Relaxed crystal structures

La2Rh4Bi3 (Cmce), relaxed in r2SCAN:
{"group": "Cmce", "cell": {"a": 6.394, "b": 16.904, "c": 7.35}, "sites": [["La", "8f", 0, 0.1016, 0.4253], ["Rh", "8e", 0.25, 0.4244, 0.25], ["Rh", "8f", 0, 0.1654, 0.019], ["Bi", "4a", 0, 0, 0], ["Bi", "8e", 0.25, 0.2601, 0.25]]}

Rh3SnBi2 (Cmcm), relaxed in r2SCAN:
{"group": "Cmcm", "cell": {"a": 12.192, "b": 7.056, "c": 5.683}, "sites": [["Rh", "4a", 0, 0, 0], ["Rh", "8e", 0.3398, 0, 0], ["Sn", "4c", 0, 0.3312, 0.25], ["Bi", "8g", 0.1671, 0.8334, 0.25]]}

RhBiSb (P21/c), relaxed in r2SCAN:
{"group": "P2_1/c", "cell": {"a": 6.815, "b": 6.73, "c": 6.872, "beta": 116.37}, "sites": [["Rh", "4e", 0.2188, 0.0071, 0.2112], ["Bi", "4e", 0.3494, 0.6379, 0.1314], ["Sb", "4e", 0.1529, 0.1404, 0.8314]]}

Nd4Rh7Bi6 (Im-3m), relaxed in r2SCAN:
{"group": "Im-3m", "cell": {"a": 9.06}, "sites": [["Nd", "8c", 0.25, 0.25, 0.25], ["Rh", "2a", 0, 0, 0], ["Rh", "12d", 0.25, 0, 0.5], ["Bi", "12e", 0.3178, 0, 0]]}
